Relaxed surfaces of Hf3Zr2N4 (C2/m)

Miller indices refer to the conventional cell with roughly a = 10.7 Å, b = 3.2 Å, c = 7.9 Å, beta = 119.2°. A slab's termination, or an adsorbate's site, needn't be the most stable one. Unless it was free, the lattice is the bulk crystal's, which may come from another functional.

A (31-2) slab (12 Hf, 16 N and 8 Zr atoms), relaxed in RPBE:
36
Lattice="7.3116 0 0 -0.0083 7.2378 0 0 0 21.972" pbc="T T F"
N 2.174 0.772 7.403
N 6.617 2.202 7.544
N 0.694 5.046 7.488
N 5.17 6.488 7.473
Zr 4.415 1.32 7.637
Zr 2.889 5.864 7.573
Hf 1.397 2.864 7.651
Hf 5.921 4.404 7.678
Hf 0.041 7.217 7.673
Zr 2.249 0.707 9.798
N 4.477 1.462 9.816
N 1.422 2.89 9.777
N 5.923 4.346 9.812
N 7.258 7.228 9.805
Hf 6.606 2.164 9.888
Zr 3.639 3.586 9.903
Hf 0.766 5.084 9.895
Hf 5.108 6.522 9.876
Hf 4.395 1.43 12.077
Zr 1.522 2.928 12.069
Hf 5.867 4.35 12.084
Hf 0.045 7.229 12.096
N 6.55 2.168 12.16
N 3.739 3.624 12.195
N 0.684 5.052 12.156
Zr 2.913 5.807 12.174
N 5.207 6.524 12.167
Hf 6.552 2.11 14.294
Hf 3.764 3.65 14.321
Zr 0.746 5.193 14.335
Hf 5.112 6.534 14.299
Zr 2.272 0.65 14.399
N 5.856 4.311 14.428
N 7.303 0.026 14.499
N 4.467 1.468 14.484
N 2.988 5.742 14.569

A (31-2) slab with H added as an adsorbate (1 H, 12 Hf, 16 N and 8 Zr atoms), relaxed in RPBE with the first 18 atoms held:
37
Lattice="-0.0083 7.2378 0 -7.3116 0 0 0 0 21.972" pbc="T T F"
N -5.138 0.772 6.153
N -6.617 5.046 6.238
N -2.142 6.488 6.223
N -0.695 2.202 6.294
Zr -4.423 5.864 6.323
Zr -2.896 1.32 6.387
Hf -5.915 2.864 6.401
Hf -1.39 4.404 6.428
Hf -7.27 7.217 6.423
Zr -5.063 0.707 8.548
N -5.889 2.89 8.527
N -2.834 1.462 8.566
Hf -0.706 2.164 8.638
N -1.388 4.346 8.562
Hf -6.545 5.084 8.645
Hf -2.204 6.522 8.626
N -0.054 7.228 8.555
Zr -3.672 3.586 8.653
Hf -2.92 1.426 10.824
Zr -5.788 2.925 10.815
Hf -1.442 4.349 10.832
Hf -7.264 7.229 10.844
N -0.76 2.169 10.911
N -3.573 3.625 10.944
N -6.625 5.054 10.905
Zr -4.396 5.807 10.925
N -2.103 6.525 10.919
Hf -0.763 2.104 13.039
H -5.832 2.906 13.011
Zr -5.04 0.651 13.147
Hf -3.532 3.651 13.067
Zr -6.562 5.192 13.082
Hf -2.2 6.535 13.052
N -2.836 1.459 13.242
N -1.453 4.31 13.179
N -0.016 0.017 13.252
N -4.312 5.735 13.319

A (31-2) slab with H added as an adsorbate (1 H, 12 Hf, 16 N and 8 Zr atoms), relaxed in RPBE with the first 18 atoms held:
37
Lattice="-0.0083 7.2378 0 -7.3116 0 0 0 0 21.972" pbc="T T F"
N -5.138 0.772 6.153
N -6.617 5.046 6.238
N -2.142 6.488 6.223
N -0.695 2.202 6.294
Zr -4.423 5.864 6.323
Zr -2.896 1.32 6.387
Hf -5.915 2.864 6.401
Hf -1.39 4.404 6.428
Hf -7.27 7.217 6.423
Zr -5.063 0.707 8.548
N -5.889 2.89 8.527
N -2.834 1.462 8.566
Hf -0.706 2.164 8.638
N -1.388 4.346 8.562
Hf -6.545 5.084 8.645
Hf -2.204 6.522 8.626
N -0.054 7.228 8.555
Zr -3.672 3.586 8.653
Hf -2.935 1.424 10.832
Zr -5.778 2.946 10.822
Hf -1.446 4.35 10.839
Hf -7.25 7.231 10.846
N -0.767 2.157 10.9
N -6.619 5.061 10.907
Zr -4.385 5.792 10.937
N -2.095 6.531 10.924
N -3.565 3.614 10.964
Hf -0.752 2.114 13.012
Hf -3.575 3.593 13.133
Zr -6.547 5.231 13.075
Hf -2.189 6.511 13.05
N -7.304 0.046 13.249
N -2.77 1.43 13.168
N -1.448 4.307 13.197
Zr -4.988 0.721 13.268
N -4.326 5.754 13.34
H -4.77 2.514 14.43

A (31-2) slab with H added as an adsorbate (1 H, 12 Hf, 16 N and 8 Zr atoms), relaxed in RPBE with the first 18 atoms held:
37
Lattice="-0.0083 7.2378 0 -7.3116 0 0 0 0 21.972" pbc="T T F"
N -5.138 0.772 6.153
N -6.617 5.046 6.238
N -2.142 6.488 6.223
N -0.695 2.202 6.294
Zr -4.423 5.864 6.323
Zr -2.896 1.32 6.387
Hf -5.915 2.864 6.401
Hf -1.39 4.404 6.428
Hf -7.27 7.217 6.423
Zr -5.063 0.707 8.548
N -5.889 2.89 8.527
N -2.834 1.462 8.566
Hf -0.706 2.164 8.638
N -1.388 4.346 8.562
Hf -6.545 5.084 8.645
Hf -2.204 6.522 8.626
N -0.054 7.228 8.555
Zr -3.672 3.586 8.653
Hf -2.899 1.41 10.842
Zr -5.797 2.944 10.816
Hf -1.46 4.377 10.846
N -0.756 2.168 10.917
N -6.622 5.059 10.922
Zr -4.373 5.813 10.93
N -2.112 6.519 10.908
Hf -7.312 7.211 10.851
N -3.57 3.617 10.951
Zr -5.028 0.642 13.143
Hf -0.764 2.101 13.051
Hf -3.548 3.653 13.077
Zr -6.579 5.19 13.097
N -7.276 0.045 13.196
N -2.847 1.477 13.21
N -1.449 4.292 13.152
N -4.352 5.724 13.301
Hf -2.199 6.523 13.285
H -2.078 6.496 15.193

A (31-2) slab with S added as an adsorbate (12 Hf, 16 N, 1 S and 8 Zr atoms), relaxed in RPBE with the first 18 atoms held:
37
Lattice="-0.0083 7.2378 0 -7.3116 0 0 0 0 21.972" pbc="T T F"
N -5.138 0.772 6.153
N -6.617 5.046 6.238
N -2.142 6.488 6.223
N -0.695 2.202 6.294
Zr -4.423 5.864 6.323
Zr -2.896 1.32 6.387
Hf -5.915 2.864 6.401
Hf -1.39 4.404 6.428
Hf -7.27 7.217 6.423
Zr -5.063 0.707 8.548
N -5.889 2.89 8.527
N -2.834 1.462 8.566
Hf -0.706 2.164 8.638
N -1.388 4.346 8.562
Hf -6.545 5.084 8.645
Hf -2.204 6.522 8.626
N -0.054 7.228 8.555
Zr -3.672 3.586 8.653
Hf -2.924 1.43 10.844
Zr -5.8 2.953 10.787
Hf -1.452 4.344 10.846
N -0.767 2.161 10.924
N -6.63 5.056 10.909
Zr -4.391 5.793 10.921
N -2.098 6.526 10.925
Hf -7.254 7.222 10.862
N -3.567 3.616 10.951
Hf -2.196 6.525 13.044
Hf -0.704 2.119 13.087
Hf -3.587 3.626 13.104
Zr -6.539 5.151 13.115
Zr -5.041 0.661 13.194
N -2.804 1.454 13.212
N -1.485 4.314 13.154
N -0.016 7.232 13.21
N -4.305 5.766 13.299
S -5.838 2.899 14.532

A (31-2) slab (15 Hf, 20 N and 10 Zr atoms), relaxed in r2SCAN:
45
Lattice="7.2584 0 0 -0.0013 7.1637 0 0 0 24.1549" pbc="T T F"
N 2.14 0.774 7.386
N 6.581 2.18 7.542
N 0.676 4.999 7.484
Zr 2.877 5.814 7.547
N 5.152 6.43 7.474
Zr 4.371 1.328 7.628
Hf 1.383 2.836 7.631
Hf 5.875 4.367 7.664
Hf 0.041 7.151 7.666
N 1.396 2.86 9.74
Zr 2.236 0.702 9.77
N 4.458 1.429 9.832
Hf 6.546 2.155 9.84
Zr 3.616 3.552 9.83
N 5.901 4.309 9.812
Hf 0.782 5.036 9.84
Hf 5.078 6.448 9.828
N 7.206 7.157 9.797
Zr 1.509 2.917 12.009
Hf 4.396 1.44 12.068
N 6.507 2.133 12.067
N 3.747 3.567 12.094
Hf 5.845 4.297 12.077
N 0.684 5.027 12.061
Zr 2.922 5.677 12.145
N 5.182 6.461 12.088
Hf 0.035 7.154 12.087
N 7.232 0.001 14.323
Hf 6.611 2.146 14.327
Hf 3.649 3.558 14.315
N 5.789 4.284 14.343
Zr 0.815 5.042 14.325
Hf 5.143 6.439 14.315
Zr 2.196 0.728 14.385
N 4.484 1.437 14.358
N 3.035 5.734 14.415
Zr 0.062 0.103 16.527
Hf 4.39 1.443 16.489
Hf 5.814 4.227 16.491
Hf 3.048 5.757 16.524
Zr 1.554 2.78 16.608
N 5.109 6.414 16.613
N 6.537 2.164 16.681
N 3.755 3.595 16.671
N 2.292 0.656 16.768

A (31-2) slab with Hf3N2Zr2 beyond the crystal's formula (30 Hf, 38 N and 20 Zr atoms), relaxed in r2SCAN:
88
Lattice="7.1637 0 0 0.0026 14.5168 0 0 0 24.1549" pbc="T T F"
N 0.781 5.118 7.39
N 0.768 12.376 7.382
N 6.441 2.098 7.477
N 5.01 6.58 7.485
N 2.185 7.94 7.536
N 6.433 9.361 7.482
N 5.008 13.852 7.484
Hf 4.405 1.445 7.645
Zr 1.332 2.932 7.594
Zr 5.815 4.398 7.556
Hf 2.852 5.875 7.638
Zr 1.332 10.146 7.632
Zr 5.81 11.612 7.562
Hf 2.873 13.053 7.648
Hf 7.163 7.226 7.669
Hf 4.372 8.632 7.668
Hf 7.081 14.421 7.656
N 7.14 0.032 9.822
Hf 2.15 0.721 9.828
N 4.321 1.375 9.83
Hf 6.462 2.138 9.801
N 1.408 2.813 9.84
Zr 3.538 3.609 9.806
Zr 0.719 5.02 9.759
N 2.866 5.853 9.752
Hf 5.035 6.471 9.844
N 0.001 7.305 9.8
Hf 2.162 7.966 9.844
N 4.315 8.615 9.817
Hf 6.456 9.421 9.837
N 1.433 10.065 9.833
Zr 3.556 10.897 9.829
Zr 0.708 12.302 9.77
N 2.859 13.106 9.768
Hf 5.008 13.768 9.83
Zr 2.917 5.745 12.016
Zr 2.916 13.015 12.013
N 2.133 0.737 12.056
Hf 4.297 1.413 12.077
N 6.461 2.089 12.099
Hf 1.451 2.848 12.072
N 3.571 3.516 12.087
Zr 5.681 4.327 12.142
N 5.033 6.565 12.065
Hf 7.159 7.218 12.085
N 2.135 8.01 12.066
Hf 4.298 8.671 12.077
N 6.461 9.333 12.089
Hf 1.438 10.124 12.07
N 3.564 10.778 12.09
Zr 5.68 11.597 12.139
N 5.025 13.827 12.068
Hf 7.146 14.495 12.083
N 0.022 0.013 14.315
N 4.274 1.451 14.325
Hf 6.445 2.105 14.327
N 1.455 2.794 14.333
Hf 3.589 3.575 14.325
Zr 5.041 6.445 14.326
N 7.164 7.278 14.322
Hf 2.14 7.922 14.318
N 4.282 8.728 14.338
Hf 6.435 9.377 14.311
Hf 3.562 10.872 14.311
Zr 5.059 13.734 14.349
Hf 2.132 0.688 14.354
N 5.738 4.237 14.387
Zr 0.725 5.04 14.385
N 1.432 10.038 14.354
N 5.731 11.49 14.403
Zr 0.714 12.322 14.395
Hf 4.189 1.381 16.51
Hf 1.516 2.922 16.499
Hf 5.724 4.289 16.507
Zr 0.101 7.197 16.523
Hf 4.225 8.71 16.487
Hf 1.434 10.117 16.486
Hf 5.745 11.468 16.517
Zr 2.787 5.731 16.592
N 6.412 9.403 16.619
Zr 2.782 12.945 16.599
Zr 0.101 14.411 16.561
N 2.154 0.728 16.677
N 3.589 3.491 16.671
N 2.164 7.982 16.673
N 3.587 10.763 16.67
N 0.665 4.967 16.773
N 0.653 12.225 16.765

A (31-2) slab with Hf3Zr2 beyond the crystal's formula (30 Hf, 36 N and 20 Zr atoms), relaxed in r2SCAN:
86
Lattice="7.2584 0 0 -0.0025 14.3274 0 0 0 24.1549" pbc="T T F"
N 2.149 0.765 7.385
N 0.7 5.026 7.444
N 5.169 6.491 7.424
N 2.155 7.952 7.395
N 6.592 9.362 7.547
N 0.684 12.178 7.492
Zr 2.909 12.974 7.533
N 5.151 13.604 7.465
Zr 4.344 1.36 7.609
Hf 5.853 4.482 7.597
Zr 2.894 5.821 7.604
Zr 4.379 8.517 7.62
Hf 1.388 10.015 7.633
Hf 1.421 2.886 7.664
Hf 0.053 7.158 7.668
Hf 5.876 11.53 7.666
Hf 0.074 14.254 7.653
N 1.403 10.03 9.742
Zr 2.216 0.724 9.752
Hf 6.565 2.131 9.842
N 1.447 2.868 9.787
Zr 3.656 3.528 9.808
Hf 0.735 5.016 9.826
Hf 5.119 6.48 9.806
N 7.244 7.2 9.807
Zr 2.23 7.884 9.771
N 4.463 8.609 9.815
Hf 6.551 9.321 9.84
Zr 3.626 10.737 9.83
N 5.899 11.476 9.818
Hf 0.779 12.198 9.845
Hf 5.122 13.644 9.813
N 7.233 14.302 9.825
N 4.429 1.4 9.851
Zr 1.456 2.923 12.027
Zr 1.508 10.077 12.005
Hf 4.438 1.479 12.072
N 6.538 2.112 12.084
N 3.695 3.546 12.095
Hf 5.845 4.297 12.077
N 0.736 5.048 12.06
Zr 2.975 5.671 12.128
N 5.151 6.481 12.071
Hf 7.251 7.115 12.083
Hf 4.399 8.608 12.061
N 6.518 9.297 12.071
N 3.741 10.74 12.095
Hf 5.843 11.461 12.077
N 0.687 12.182 12.06
Zr 2.92 12.844 12.15
N 5.169 13.624 12.084
Hf 0.03 14.313 12.094
N 4.445 1.393 14.348
Hf 6.57 2.114 14.348
Hf 3.696 3.578 14.329
Zr 0.775 5.066 14.347
Hf 5.124 6.462 14.313
N 0.002 7.194 14.304
N 4.454 8.619 14.33
Hf 6.565 9.278 14.342
Hf 3.65 10.724 14.31
N 5.788 11.445 14.337
Zr 0.803 12.184 14.325
Hf 5.136 13.6 14.315
N 7.224 14.313 14.34
Zr 2.201 0.71 14.384
N 2.984 5.726 14.368
Zr 2.215 7.87 14.403
N 3.025 12.891 14.413
Zr 0.052 0.076 16.535
Hf 4.378 1.435 16.487
Hf 3.01 5.708 16.491
Zr 0.087 7.234 16.546
Hf 4.355 8.667 16.501
Hf 5.811 11.391 16.489
Hf 3.041 12.906 16.521
Zr 1.537 2.773 16.551
Hf 5.836 4.111 16.557
Zr 1.52 9.948 16.622
N 5.094 13.559 16.608
N 6.521 2.103 16.731
N 3.731 3.568 16.711
N 6.536 9.317 16.689
N 3.744 10.743 16.663
N 2.276 0.641 16.76
N 2.282 7.829 16.769

A (31-2) slab with Hf3Zr2 beyond the crystal's formula (30 Hf, 36 N and 20 Zr atoms), relaxed in r2SCAN:
86
Lattice="7.2584 0 0 -0.0025 14.3274 0 0 0 24.1549" pbc="T T F"
N 2.131 0.739 7.368
N 2.15 7.944 7.372
Zr 2.967 5.833 7.532
N 5.196 6.463 7.459
N 0.68 12.163 7.494
Zr 2.91 12.958 7.54
N 5.149 13.575 7.47
Zr 4.326 1.322 7.606
Hf 1.466 2.83 7.633
Hf 5.786 4.379 7.63
Zr 4.357 8.515 7.624
N 6.599 9.325 7.553
Hf 1.418 10.022 7.649
Hf 0.038 7.248 7.66
Hf 5.874 11.503 7.673
Hf 0.068 14.231 7.653
Zr 2.211 0.733 9.744
Hf 6.546 2.179 9.8
N 1.437 2.864 9.778
Zr 3.661 3.556 9.781
Hf 0.748 5 9.807
Hf 5.128 6.437 9.802
N 7.224 7.178 9.817
Zr 2.239 7.853 9.757
N 4.456 8.586 9.835
Hf 6.549 9.309 9.847
N 1.405 10.009 9.762
Zr 3.623 10.718 9.833
N 5.899 11.471 9.824
Hf 0.773 12.187 9.844
Hf 5.119 13.637 9.806
N 7.229 14.298 9.818
N 4.432 1.404 9.856
N 5.863 4.323 9.853
N 6.517 2.138 12.049
Zr 1.494 2.911 12.01
Zr 1.511 10.086 12.015
Hf 4.41 1.453 12.074
N 3.724 3.568 12.095
Hf 5.845 4.297 12.077
N 0.707 5.026 12.06
Zr 2.937 5.683 12.144
N 5.172 6.455 12.106
Hf 0.021 7.141 12.081
Hf 4.399 8.603 12.077
N 6.517 9.293 12.084
N 3.747 10.723 12.091
Hf 5.843 11.461 12.077
N 0.682 12.198 12.064
Zr 2.918 12.835 12.14
N 5.17 13.628 12.071
Hf 0.029 14.318 12.078
N 7.234 0.008 14.32
N 4.465 1.416 14.338
Hf 3.683 3.594 14.348
N 5.827 4.271 14.302
N -0.001 7.19 14.299
N 4.457 8.623 14.337
Hf 6.568 9.285 14.349
Hf 3.656 10.734 14.311
N 5.788 11.45 14.331
Zr 0.806 12.203 14.322
Hf 5.138 13.613 14.308
Zr 2.192 0.741 14.397
Hf 6.562 2.157 14.353
Zr 0.77 5.037 14.374
N 2.994 5.73 14.377
Hf 5.143 6.415 14.355
Zr 2.22 7.861 14.411
N 3.023 12.912 14.393
Zr 0.074 0.079 16.531
Hf 4.393 1.345 16.495
Hf 5.904 4.215 16.525
Hf 2.965 5.764 16.522
Zr 0.105 7.272 16.549
Hf 4.36 8.69 16.502
Hf 5.813 11.419 16.482
Hf 3.01 12.899 16.506
Zr 1.464 2.761 16.623
Zr 1.519 9.964 16.615
N 5.088 13.596 16.602
N 6.493 2.131 16.696
N 6.538 9.347 16.685
N 3.749 10.758 16.661
N 2.281 0.65 16.783
N 2.3 7.855 16.787

A (31-2) slab with Hf6N2Zr4 beyond the crystal's formula (30 Hf, 34 N and 20 Zr atoms), relaxed in r2SCAN:
84
Lattice="10.1973 0 0 -0.1339 10.1982 0 0 0 24.1549" pbc="T T F"
N 7.105 4.116 7.389
N 3.061 6.094 7.416
N 1.928 9.237 7.384
N 8.2 0.933 7.458
Zr 6.215 2.053 7.533
N 6.092 7.104 7.538
N 9.057 8.165 7.501
Zr 9.084 3.003 7.614
Hf 2.045 4.209 7.636
Zr 1.002 7.181 7.575
Zr 3.933 8.097 7.618
Hf 3.011 1.007 7.653
Hf 5.087 5.143 7.658
Hf 8.063 6.124 7.661
Hf 7.127 9.13 7.67
Hf 10.064 10.077 7.661
Zr 7.107 4.025 9.748
Zr 5.085 0.007 9.808
N 3.038 1.033 9.78
Hf 8.209 0.993 9.803
Hf 1.007 1.994 9.83
Hf 4.029 3.059 9.775
Zr -0.066 5.036 9.795
N 5.052 5.139 9.828
Hf 3.041 6.126 9.801
N 8.044 6.118 9.782
Hf 6.043 7.121 9.842
N 4.052 8.107 9.827
N 7.091 9.118 9.832
Zr 1.965 9.176 9.768
N 10.034 10.176 9.83
N 9.157 2.967 9.856
Hf 9.111 8.111 9.859
Zr 3.093 1.071 12.009
Zr 8.162 6.094 12.025
N 8.21 0.962 12.073
N 0.971 2.002 12.081
Zr 6.06 2.008 12.13
Hf 9.236 3.019 12.075
N 4.049 3.103 12.051
Hf 2.013 4.051 12.077
N -0.024 5 12.104
Hf 4.987 5.083 12.08
N 3.054 6.1 12.074
Zr 0.932 7.031 12.146
N 6.012 7.14 12.082
Hf 4.011 8.15 12.065
N 9.061 8.164 12.08
Hf 7.044 9.15 12.077
N 5.027 10.137 12.075
Hf -0.12 10.15 12.09
Hf 8.179 0.981 14.313
N 9.17 2.963 14.327
N 5.065 5.135 14.299
Hf 3.018 6.109 14.325
N 4.054 8.124 14.325
Zr 9.137 8.095 14.347
N 6.997 9.182 14.323
Hf 4.977 10.19 14.296
N 10.036 10.193 14.328
Hf 0.984 1.976 14.354
N 6.179 1.984 14.373
Zr 4.091 3.066 14.36
Zr 7.115 4.077 14.406
Hf -0.003 5.043 14.38
N 0.988 7.069 14.375
Hf 6.014 7.11 14.352
Zr 1.926 9.125 14.386
Zr 0.092 0.005 16.537
Hf 6.159 1.979 16.494
Hf 9.135 2.959 16.497
Hf 1.98 3.893 16.519
Zr 5.138 5.1 16.541
Hf 1.014 7.095 16.502
Hf 4.025 8.223 16.493
Hf 6.961 9.171 16.485
Zr 3.023 0.921 16.58
N 8.131 0.998 16.616
Zr 8.007 6.049 16.622
N 0.964 2.008 16.739
N 6.022 7.17 16.696
N 5.031 10.135 16.654
N 7.118 3.986 16.766
N 1.963 9.064 16.771

A (31-2) slab with Hf6Zr4 beyond the crystal's formula (18 Hf, 16 N and 12 Zr atoms), relaxed in r2SCAN:
46
Lattice="7.2584 0 0 -0.0013 7.1637 0 0 0 26.4233" pbc="T T F"
Zr 2.933 5.697 7.534
Zr 4.403 1.417 7.616
Hf 1.448 2.876 7.682
Hf 5.829 4.303 7.68
Hf 0.023 7.126 7.668
Zr 2.209 0.696 9.668
Zr 3.657 3.556 9.745
Hf 6.564 2.132 9.786
N 1.442 2.858 9.837
Hf 0.72 5.018 9.78
Hf 5.125 6.448 9.755
N 7.247 0 9.878
N 4.414 1.418 9.878
N 5.862 4.292 9.884
Hf 4.424 1.442 12.034
Zr 1.49 2.94 12.015
Hf 5.845 4.299 12.041
N 0.694 5.032 12.02
N 6.518 2.141 12.066
N 3.722 3.535 12.094
Zr 2.919 5.668 12.111
N 5.176 6.468 12.088
Hf 0.014 7.137 12.056
N 0.003 0.044 14.33
N 5.806 4.275 14.336
Zr 0.805 5.074 14.313
Zr 2.235 0.638 14.408
N 4.466 1.438 14.357
Hf 6.56 2.137 14.389
Hf 3.71 3.605 14.367
N 3.03 5.71 14.403
Hf 5.137 6.443 14.382
N 6.57 2.161 16.545
N 3.737 3.579 16.546
N 5.12 6.45 16.539
N 2.283 0.72 16.586
Hf 4.42 1.446 16.638
Hf 3.004 5.724 16.644
Zr 0.068 0.023 16.678
Hf 5.858 4.295 16.669
Zr 1.516 2.882 16.755
Hf 2.278 0.702 18.741
Hf 5.154 6.439 18.744
Zr 6.58 2.162 18.807
Hf 3.701 3.616 18.755
Zr 0.791 5.046 18.89

A (31-2) slab with CO added as an adsorbate (1 C, 12 Hf, 16 N, 1 O and 8 Zr atoms), relaxed in RPBE with the first 18 atoms held:
38
Lattice="-0.0083 7.2378 0 -7.3116 0 0 0 0 21.972" pbc="T T F"
N -5.138 0.772 6.153
N -6.617 5.046 6.238
N -2.142 6.488 6.223
N -0.695 2.202 6.294
Zr -4.423 5.864 6.323
Zr -2.896 1.32 6.387
Hf -5.915 2.864 6.401
Hf -1.39 4.404 6.428
Hf -7.27 7.217 6.423
Zr -5.063 0.707 8.548
N -5.889 2.89 8.527
N -2.834 1.462 8.566
Hf -0.706 2.164 8.638
N -1.388 4.346 8.562
Hf -6.545 5.084 8.645
Hf -2.204 6.522 8.626
N -0.054 7.228 8.555
Zr -3.672 3.586 8.653
Hf -2.913 1.422 10.839
Hf -1.462 4.349 10.832
Hf -7.284 7.21 10.833
N -0.741 2.155 10.906
Zr -5.773 2.937 10.879
N -6.607 5.051 10.905
Zr -4.374 5.809 10.902
N -2.107 6.52 10.923
N -3.567 3.615 10.961
Hf -0.697 2.147 13.03
Hf -2.193 6.529 13.042
Hf -3.624 3.601 13.128
N -1.493 4.346 13.143
Zr -6.571 5.114 13.068
N -0.018 0.02 13.217
Zr -5.036 0.7 13.239
N -2.78 1.405 13.175
N -4.33 5.772 13.294
C -5.914 2.941 13.432
O -4.946 2.518 14.455

A (31-2) slab with N added as an adsorbate (12 Hf, 17 N and 8 Zr atoms), relaxed in RPBE with the first 18 atoms held:
37
Lattice="-0.0083 7.2378 0 -7.3116 0 0 0 0 21.972" pbc="T T F"
N -5.138 0.772 6.153
N -6.617 5.046 6.238
N -2.142 6.488 6.223
N -0.695 2.202 6.294
Zr -4.423 5.864 6.323
Zr -2.896 1.32 6.387
Hf -5.915 2.864 6.401
Hf -1.39 4.404 6.428
Hf -7.27 7.217 6.423
Zr -5.063 0.707 8.548
N -5.889 2.89 8.527
N -2.834 1.462 8.566
Hf -0.706 2.164 8.638
N -1.388 4.346 8.562
Hf -6.545 5.084 8.645
Hf -2.204 6.522 8.626
N -0.054 7.228 8.555
Zr -3.672 3.586 8.653
Hf -2.909 1.414 10.83
Zr -5.794 2.927 10.84
Hf -1.459 4.354 10.847
Hf -7.275 7.223 10.845
N -0.75 2.172 10.914
N -3.576 3.618 10.949
N -6.625 5.052 10.902
Zr -4.389 5.817 10.911
N -2.108 6.517 10.932
Hf -0.635 2.156 13.036
Zr -5.08 0.714 13.087
Hf -3.652 3.581 13.059
Zr -6.512 5.103 13.059
Hf -2.209 6.533 13.059
N -0.02 0.012 13.219
N -2.823 1.461 13.224
N -1.457 4.328 13.163
N -5.827 2.905 13.278
N -4.303 5.746 13.309
